Relaxed structures from a DFT study of B on Ge's site at the 90° Shockley partial in Ge (Fd-3m)

They can include metastable forms and reference structures, such as a clean host or a free molecule. Learned potentials proposed many of the starting structures, and made any amorphous part.

The defect in the dipole's cell (BGe575), relaxed in r2SCAN:
576
Lattice="19.6782 -19.7375 0.0104 21.9969 19.7375 -0.0297 0 0 16.0607" pbc="T T T"
Ge 20.501 -16.853 0.014
Ge 22.784 -16.015 0.013
Ge 15.731 -13.566 0.01
Ge 22.693 -13.555 0.009
Ge 18.05 -12.737 0.012
Ge 24.973 -12.688 0.006
Ge 11.008 -10.301 0.015
Ge 18.021 -10.267 0.009
Ge 24.949 -10.244 0.002
Ge 20.344 -9.448 0.006
Ge 20.38 -6.983 0.008
Ge 15.732 -6.157 0.003
Ge 22.705 -6.162 0
Ge 29.585 -6.181 0.005
Ge 8.614 -6.144 0.009
Ge 8.529 -3.666 -0.001
Ge 15.838 -3.686 0.005
Ge 22.842 -3.699 -0.008
Ge 3.826 -2.877 0.021
Ge 18.213 -2.879 0.003
Ge 18.527 -0.425 0.011
Ge 1.125 0.415 0.03
Ge 20.863 0.415 -0.01
Ge 35.519 2.813 -0.001
Ge 7.673 2.924 -0.005
Ge 21.157 2.869 0.002
Ge 14.359 3.025 0.017
Ge 30.623 3.567 0.029
Ge 23.506 3.695 -0.001
Ge 37.821 3.703 -0.007
Ge 16.663 3.766 0.004
Ge 30.651 6.074 0.01
Ge 16.722 6.204 0.006
Ge 23.614 6.159 -0.001
Ge 32.997 6.929 -0.013
Ge 19.029 7.005 -0.001
Ge 25.957 6.966 0.001
Ge 25.986 9.438 -0.002
Ge 19.047 9.455 0.001
Ge 14.454 10.259 0.02
Ge 21.352 10.279 -0.007
Ge 28.318 10.257 0.009
Ge 21.313 12.739 -0.011
Ge 28.291 12.737 -0.004
Ge 16.711 13.508 -0.02
Ge 23.62 13.561 -0.011
Ge 23.518 16.024 -0.014
Ge 31.908 -3.003 0.14
Ge 3.491 -0.411 0.081
Ge 7.95 0.454 0.073
Ge 14.424 12.69 0.051
Ge 13.928 0.647 0.276
Ge 32.475 -0.661 0.67
Ge 11.606 0.654 1.305
Ge 34.784 -0.637 1.718
Ge 11.043 3.007 1.841
Ge 12.199 -6.082 1.944
Ge 12.237 -3.576 1.877
Ge 24.35 0.397 1.933
Ge 8.715 7.074 1.938
Ge 17.04 -16.856 2.019
Ge 19.336 -16.016 2.023
Ge 19.231 -13.556 2.017
Ge 26.123 -13.521 1.999
Ge 14.502 -12.797 2.017
Ge 21.534 -12.73 2.014
Ge 14.502 -10.298 2.01
Ge 21.502 -10.271 2.011
Ge 28.375 -10.241 1.98
Ge 16.84 -9.462 2.018
Ge 30.688 -9.484 2
Ge 9.839 -9.44 2.025
Ge 23.806 -9.436 2.011
Ge 30.675 -7.067 2.004
Ge 16.878 -6.981 2.022
Ge 23.839 -6.983 2.009
Ge 9.845 -6.928 2.012
Ge 19.224 -6.169 2.016
Ge 26.15 -6.169 1.998
Ge 5.03 -3.688 2.035
Ge 19.346 -3.7 2.018
Ge 26.246 -3.714 2.002
Ge 35.209 -3.025 2.004
Ge 21.702 -2.879 2
Ge 28.561 -2.925 2.005
Ge 7.354 -2.825 2.044
Ge 14.684 -2.812 1.991
Ge 28.809 -0.462 1.953
Ge 21.978 -0.421 1.99
Ge 17.497 0.424 2.042
Ge 39.36 0.415 1.983
Ge 4.263 2.89 2.014
Ge 17.722 2.882 2.017
Ge 24.666 2.852 1.993
Ge 34.169 3.525 1.997
Ge 27.063 3.625 1.982
Ge 20.045 3.702 2.012
Ge 6.508 3.773 1.98
Ge 13.27 3.911 1.994
Ge 34.158 6.048 1.991
Ge 27.134 6.112 1.994
Ge 20.149 6.162 2.009
Ge 13.293 6.319 2.004
Ge 29.494 6.912 2.035
Ge 15.608 7.037 2.014
Ge 22.47 6.989 2.006
Ge 29.509 9.419 2.013
Ge 15.607 9.465 2.023
Ge 22.501 9.454 2.005
Ge 17.901 10.282 2.006
Ge 24.824 10.273 2.004
Ge 17.859 12.728 2.002
Ge 24.795 12.743 2.001
Ge 20.149 13.554 1.998
Ge 27.116 13.578 2.003
Ge 20.032 16.007 1.982
Ge 22.317 16.844 1.987
Ge 22.01 19.31 1.999
Ge 32.967 -6.283 2.1
Ge 15.18 -0.378 2.089
Ge 4.668 0.436 2.088
Ge 31.71 2.751 2.108
Ge 32.942 -3.86 2.154
Ge 7.083 -0.353 2.197
Ge 31.102 0.341 2.41
Ge 11.742 -0.352 3.609
Ge 35.752 0.347 3.822
Ge 11.131 -2.762 3.911
Ge 38.166 -0.44 3.933
Ge 27.674 0.365 3.939
Ge 9.887 3.86 3.863
Ge 9.87 6.284 3.923
Ge 20.509 -16.85 4.03
Ge 22.789 -16.009 4.031
Ge 15.724 -13.585 4.019
Ge 22.688 -13.556 4.023
Ge 18.044 -12.75 4.022
Ge 24.976 -12.725 4.017
Ge 11.007 -10.306 4.027
Ge 18.021 -10.281 4.021
Ge 24.938 -10.279 4.015
Ge 20.342 -9.459 4.019
Ge 27.232 -9.461 3.998
Ge 13.335 -9.429 4.009
Ge 20.381 -6.995 4.019
Ge 27.234 -7.033 4.01
Ge 13.353 -6.923 3.986
Ge 29.544 -6.303 4.013
Ge 22.702 -6.166 4.016
Ge 8.683 -6.057 4.031
Ge 15.716 -6.129 4.027
Ge 29.564 -3.899 4.027
Ge 36.322 -3.774 4.041
Ge 22.815 -3.707 4.014
Ge 15.801 -3.646 4.036
Ge 8.67 -3.533 4.024
Ge 3.792 -2.888 4.031
Ge 18.202 -2.864 4.031
Ge 25.137 -2.888 4.009
Ge 3.472 -0.422 4.036
Ge 25.357 -0.43 3.985
Ge 1.144 0.423 4.01
Ge 20.884 0.41 4.035
Ge 28.169 2.799 4.036
Ge 35.483 2.819 3.978
Ge 14.29 2.922 3.983
Ge 21.173 2.867 4.016
Ge 7.621 3.021 4.015
Ge 16.607 3.714 4.019
Ge 23.524 3.689 4.004
Ge 37.805 3.682 3.987
Ge 16.697 6.168 4.021
Ge 23.628 6.159 4.007
Ge 32.998 6.92 4.01
Ge 19.008 6.984 4.013
Ge 25.976 6.963 4.003
Ge 12.159 7.079 4.015
Ge 19.034 9.438 4.011
Ge 26.006 9.448 4.005
Ge 12.148 9.497 4.021
Ge 14.464 10.246 4.041
Ge 21.339 10.268 4.012
Ge 28.343 10.289 4.012
Ge 21.303 12.729 4.008
Ge 28.339 12.788 4.005
Ge 16.715 13.521 4.023
Ge 23.607 13.551 4.005
Ge 23.49 16.011 3.998
Ge 18.891 16.844 3.996
Ge 18.51 -0.409 4.088
Ge 14.034 0.456 4.066
Ge 30.611 3.566 4.145
Ge 30.645 6.072 4.079
Ge 14.443 12.667 4.074
Ge 31.796 -3.011 4.179
Ge 8.048 0.632 4.301
Ge 31.235 -0.659 4.717
Ge 10.359 0.644 5.343
Ge 28.918 -0.657 5.759
Ge 34.887 -0.456 5.949
Ge 39.344 0.407 5.94
Ge 10.921 2.988 5.872
Ge 17.012 -16.865 6.031
Ge 19.316 -16.029 6.035
Ge 19.22 -13.567 6.034
Ge 26.121 -13.505 6.04
Ge 14.55 -12.744 6.027
Ge 21.525 -12.741 6.032
Ge 14.526 -10.264 6.014
Ge 21.491 -10.282 6.03
Ge 28.382 -10.251 6.004
Ge 23.795 -9.455 6.023
Ge 30.683 -9.453 6.039
Ge 9.838 -9.447 6.037
Ge 16.859 -9.446 6.026
Ge 16.894 -6.975 6.023
Ge 23.821 -7.006 6.027
Ge 30.673 -7.034 6.048
Ge 9.845 -6.939 6.034
Ge 19.236 -6.166 6.026
Ge 26.127 -6.204 6.023
Ge 12.193 -6.09 6.01
Ge 26.192 -3.767 6.027
Ge 5.012 -3.71 6.027
Ge 19.361 -3.703 6.03
Ge 12.224 -3.586 5.985
Ge 28.496 -3.033 6.045
Ge 21.715 -2.878 6.034
Ge 35.158 -2.926 6.028
Ge 7.316 -2.821 6.019
Ge 21.998 -0.423 6.038
Ge 24.335 0.412 6.021
Ge 4.268 2.902 6.028
Ge 17.708 2.875 6.029
Ge 24.644 2.866 6.025
Ge 20.041 3.695 6.019
Ge 27.022 3.659 6.033
Ge 34.311 3.659 6.024
Ge 6.52 3.796 6.043
Ge 13.23 3.756 6.003
Ge 27.118 6.136 6.027
Ge 34.228 6.136 6.014
Ge 13.261 6.205 6.015
Ge 20.146 6.159 6.02
Ge 15.573 6.992 6.031
Ge 22.471 6.979 6.015
Ge 8.731 7.053 5.958
Ge 15.589 9.432 6.047
Ge 22.501 9.444 6.016
Ge 29.499 9.445 6.029
Ge 17.892 10.248 6.022
Ge 24.824 10.26 6.013
Ge 17.863 12.693 6.018
Ge 24.79 12.731 6.009
Ge 20.145 13.554 6.014
Ge 27.108 13.559 6.011
Ge 20.04 16.014 6.014
Ge 22.327 16.849 6.011
Ge 22.032 19.318 5.981
Ge 32.975 -6.268 6.087
Ge 32.94 -3.847 6.144
Ge 14.638 -2.811 6.066
Ge 6.802 -0.381 6.13
Ge 4.498 0.433 6.068
Ge 17.325 0.429 6.096
Ge 31.988 2.791 6.136
Ge 29.468 6.954 6.053
Ge 14.897 -0.342 6.203
Ge 32.608 0.377 6.435
Ge 10.229 -0.386 7.622
Ge 10.853 -2.8 7.916
Ge 27.975 0.292 7.891
Ge 36.034 0.376 7.922
Ge 9.89 3.849 7.914
Ge 20.501 -16.853 8.044
Ge 22.784 -16.015 8.044
Ge 15.732 -13.565 8.042
Ge 22.693 -13.555 8.04
Ge 18.051 -12.736 8.043
Ge 24.973 -12.688 8.038
Ge 11.008 -10.3 8.046
Ge 18.022 -10.267 8.04
Ge 24.949 -10.243 8.035
Ge 13.344 -9.455 8.024
Ge 20.345 -9.447 8.039
Ge 27.25 -9.421 8.012
Ge 13.378 -6.966 8.001
Ge 20.38 -6.982 8.04
Ge 27.276 -6.981 8.036
Ge 15.732 -6.157 8.032
Ge 22.706 -6.161 8.038
Ge 8.613 -6.144 8.039
Ge 36.286 -3.793 8.028
Ge 8.528 -3.666 8.028
Ge 15.838 -3.686 8.033
Ge 18.213 -2.879 8.032
Ge 18.527 -0.425 8.041
Ge 25.54 -0.442 7.967
Ge 38.337 -0.437 7.984
Ge 20.862 0.415 8.021
Ge 28.22 2.773 8.004
Ge 35.52 2.815 8.034
Ge 7.673 2.924 8.027
Ge 21.157 2.869 8.032
Ge 14.358 3.025 8.048
Ge 23.506 3.695 8.03
Ge 37.822 3.704 8.024
Ge 16.663 3.766 8.034
Ge 30.651 6.077 8.045
Ge 16.722 6.204 8.038
Ge 23.614 6.159 8.029
Ge 9.863 6.273 7.969
Ge 32.997 6.93 8.019
Ge 19.029 7.005 8.029
Ge 25.956 6.967 8.031
Ge 12.157 7.065 8.019
Ge 25.985 9.439 8.027
Ge 12.143 9.493 8.038
Ge 19.047 9.455 8.032
Ge 21.352 10.279 8.023
Ge 28.318 10.257 8.039
Ge 21.313 12.739 8.021
Ge 28.291 12.737 8.025
Ge 16.712 13.509 8.016
Ge 23.62 13.561 8.019
Ge 23.518 16.025 8.017
Ge 18.869 16.83 8.021
Ge 29.587 -6.184 8.056
Ge 22.842 -3.699 8.05
Ge 29.595 -3.741 8.138
Ge 3.826 -2.877 8.051
Ge 25.188 -2.888 8.057
Ge 3.491 -0.411 8.112
Ge 1.125 0.415 8.06
Ge 7.95 0.454 8.103
Ge 30.625 3.571 8.073
Ge 14.454 10.26 8.055
Ge 14.425 12.69 8.09
Ge 31.913 -3.001 8.192
Ge 13.927 0.646 8.306
Ge 32.476 -0.654 8.712
Ge 11.606 0.653 9.336
Ge 34.785 -0.634 9.75
Ge 12.236 -3.576 9.906
Ge 11.043 3.006 9.873
Ge 19.232 -13.555 10.048
Ge 26.125 -13.516 10.031
Ge 14.502 -12.796 10.048
Ge 21.536 -12.729 10.045
Ge 14.501 -10.298 10.04
Ge 21.505 -10.27 10.043
Ge 28.378 -10.233 10.018
Ge 16.839 -9.462 10.049
Ge 23.808 -9.433 10.044
Ge 23.842 -6.982 10.044
Ge 9.845 -6.928 10.043
Ge 19.221 -6.169 10.047
Ge 26.149 -6.163 10.049
Ge 12.199 -6.082 9.974
Ge 21.686 -2.877 10.041
Ge 14.682 -2.814 10.019
Ge 28.834 -0.554 10.027
Ge 21.976 -0.42 10.021
Ge 24.349 0.397 9.971
Ge 39.363 0.418 10.016
Ge 4.264 2.892 10.045
Ge 17.721 2.882 10.047
Ge 24.664 2.852 10.025
Ge 34.168 3.525 10.03
Ge 27.059 3.634 10.021
Ge 20.044 3.703 10.041
Ge 6.51 3.776 10.012
Ge 13.272 3.906 10.028
Ge 34.158 6.048 10.022
Ge 27.132 6.118 10.027
Ge 20.149 6.162 10.038
Ge 13.296 6.313 10.043
Ge 15.609 7.038 10.046
Ge 22.47 6.99 10.035
Ge 8.717 7.081 9.971
Ge 29.509 9.421 10.044
Ge 22.502 9.455 10.035
Ge 17.902 10.281 10.038
Ge 24.824 10.275 10.032
Ge 17.859 12.726 10.038
Ge 24.796 12.745 10.031
Ge 20.149 13.554 10.03
Ge 27.117 13.579 10.033
Ge 20.041 16.007 10.021
Ge 22.324 16.846 10.022
Ge 22.012 19.311 10.032
Ge 17.042 -16.854 10.051
Ge 19.337 -16.014 10.053
Ge 9.839 -9.439 10.055
Ge 30.675 -9.434 10.056
Ge 16.876 -6.981 10.052
Ge 30.644 -7.004 10.1
Ge 32.954 -6.272 10.124
Ge 5.032 -3.688 10.065
Ge 19.335 -3.7 10.051
Ge 26.315 -3.716 10.07
Ge 35.166 -3.027 10.061
Ge 7.355 -2.825 10.074
Ge 15.18 -0.381 10.117
Ge 4.668 0.438 10.118
Ge 17.495 0.423 10.071
Ge 31.714 2.74 10.145
Ge 29.493 6.915 10.067
Ge 15.607 9.467 10.058
Ge 32.885 -3.852 10.241
Ge 7.083 -0.353 10.227
Ge 28.681 -3.047 10.318
Ge 31.103 0.329 10.461
Ge 11.742 -0.354 11.639
Ge 11.132 -2.763 11.941
Ge 35.751 0.35 11.852
Ge 9.888 3.86 11.894
Ge 15.724 -13.584 12.05
Ge 24.987 -12.703 12.047
Ge 24.962 -10.25 12.046
Ge 20.341 -9.458 12.049
Ge 13.334 -9.43 12.039
Ge 27.258 -9.411 12.029
Ge 20.379 -6.995 12.049
Ge 27.304 -6.973 12.042
Ge 13.352 -6.924 12.017
Ge 22.698 -6.166 12.047
Ge 29.546 -5.98 12.047
Ge 22.812 -3.707 12.044
Ge 25.136 -2.901 12.039
Ge 25.363 -0.44 12.014
Ge 38.165 -0.438 11.963
Ge 1.147 0.427 12.041
Ge 27.679 0.36 11.962
Ge 35.485 2.821 12.009
Ge 14.293 2.915 12.013
Ge 21.17 2.869 12.046
Ge 7.622 3.022 12.045
Ge 16.608 3.713 12.049
Ge 23.52 3.692 12.033
Ge 37.806 3.683 12.018
Ge 23.626 6.162 12.037
Ge 9.872 6.284 11.953
Ge 32.996 6.919 12.04
Ge 19.01 6.983 12.043
Ge 25.972 6.972 12.032
Ge 12.157 7.085 12.046
Ge 19.036 9.436 12.042
Ge 26.005 9.455 12.035
Ge 21.341 10.268 12.042
Ge 28.343 10.291 12.043
Ge 21.304 12.728 12.038
Ge 28.339 12.79 12.035
Ge 23.608 13.551 12.035
Ge 23.497 16.011 12.029
Ge 18.887 16.846 12.027
Ge 20.514 -16.844 12.06
Ge 22.795 -16.001 12.062
Ge 22.697 -13.544 12.053
Ge 18.044 -12.75 12.053
Ge 11.006 -10.307 12.058
Ge 18.02 -10.281 12.051
Ge 8.684 -6.057 12.061
Ge 15.714 -6.13 12.057
B 29.569 -3.887 12.069
Ge 36.319 -3.773 12.071
Ge 15.793 -3.647 12.066
Ge 8.671 -3.533 12.054
Ge 3.797 -2.887 12.062
Ge 18.19 -2.864 12.061
Ge 3.474 -0.421 12.067
Ge 18.506 -0.409 12.118
Ge 20.88 0.412 12.064
Ge 14.036 0.451 12.096
Ge 28.166 2.794 12.064
Ge 30.644 6.07 12.108
Ge 16.699 6.167 12.051
Ge 12.145 9.505 12.052
Ge 14.461 10.254 12.071
Ge 14.431 12.677 12.102
Ge 16.707 13.521 12.054
Ge 31.519 -3.137 12.205
Ge 30.607 3.563 12.173
Ge 8.049 0.632 12.331
Ge 31.217 -0.719 12.742
Ge 10.36 0.643 13.373
Ge 28.605 -3.137 13.798
Ge 28.911 -0.708 13.757
Ge 10.922 2.986 13.902
Ge 14.524 -10.266 14.044
Ge 28.386 -10.244 14.027
Ge 30.67 -9.405 14.045
Ge 30.645 -6.974 14.019
Ge 26.124 -6.2 14.033
Ge 12.193 -6.091 14.041
Ge 26.26 -3.769 14.021
Ge 12.223 -3.586 14.016
Ge 35.112 -2.928 14.029
Ge 34.88 -0.458 13.973
Ge 24.33 0.413 14.04
Ge 39.344 0.408 13.969
Ge 20.041 3.695 14.05
Ge 27.014 3.673 14.048
Ge 13.232 3.751 14.03
Ge 34.225 6.131 14.043
Ge 13.264 6.198 14.037
Ge 22.471 6.979 14.046
Ge 8.733 7.059 13.986
Ge 22.501 9.445 14.047
Ge 24.824 10.261 14.044
Ge 17.863 12.691 14.044
Ge 24.79 12.731 14.04
Ge 20.144 13.554 14.043
Ge 27.109 13.56 14.042
Ge 20.046 16.015 14.037
Ge 22.332 16.85 14.038
Ge 22.033 19.32 14.01
Ge 17.014 -16.865 14.061
Ge 19.317 -16.028 14.065
Ge 19.221 -13.566 14.063
Ge 26.124 -13.501 14.068
Ge 14.547 -12.747 14.057
Ge 21.526 -12.74 14.062
Ge 21.494 -10.281 14.059
Ge 23.797 -9.453 14.051
Ge 9.838 -9.446 14.067
Ge 16.857 -9.448 14.056
Ge 16.891 -6.976 14.054
Ge 23.822 -7.006 14.054
Ge 9.845 -6.939 14.065
Ge 32.963 -6.261 14.121
Ge 19.233 -6.167 14.055
Ge 32.879 -3.84 14.117
Ge 5.014 -3.71 14.059
Ge 19.35 -3.704 14.057
Ge 21.699 -2.877 14.053
Ge 7.318 -2.821 14.051
Ge 14.636 -2.812 14.099
Ge 21.994 -0.423 14.065
Ge 4.5 0.435 14.099
Ge 17.324 0.429 14.127
Ge 4.27 2.905 14.059
Ge 17.708 2.875 14.06
Ge 24.641 2.868 14.052
Ge 34.304 3.652 14.052
Ge 6.521 3.8 14.073
Ge 27.115 6.145 14.052
Ge 20.146 6.159 14.051
Ge 15.574 6.993 14.059
Ge 29.467 6.956 14.082
Ge 15.59 9.434 14.073
Ge 29.499 9.446 14.059
Ge 17.894 10.247 14.05
Ge 6.803 -0.381 14.16
Ge 14.897 -0.343 14.235
Ge 31.984 2.772 14.156
Ge 32.592 0.35 14.443
Ge 10.229 -0.386 15.652
Ge 10.854 -2.8 15.948
Ge 27.959 0.303 15.859
Ge 36.029 0.374 15.948
Ge 9.89 3.849 15.942
Ge 27.25 -9.422 16.036
Ge 13.378 -6.966 16.032
Ge 27.275 -6.981 16.045
Ge 36.281 -3.795 16.018
Ge 29.59 -3.736 16.001
Ge 25.188 -2.889 16.027
Ge 25.532 -0.441 15.985
Ge 38.332 -0.437 16.011
Ge 28.215 2.78 16.005
Ge 9.864 6.272 15.995
Ge 12.157 7.064 16.031
Ge 12.144 9.492 16.028
Ge 18.864 16.83 16.033
Ge 13.344 -9.456 16.054
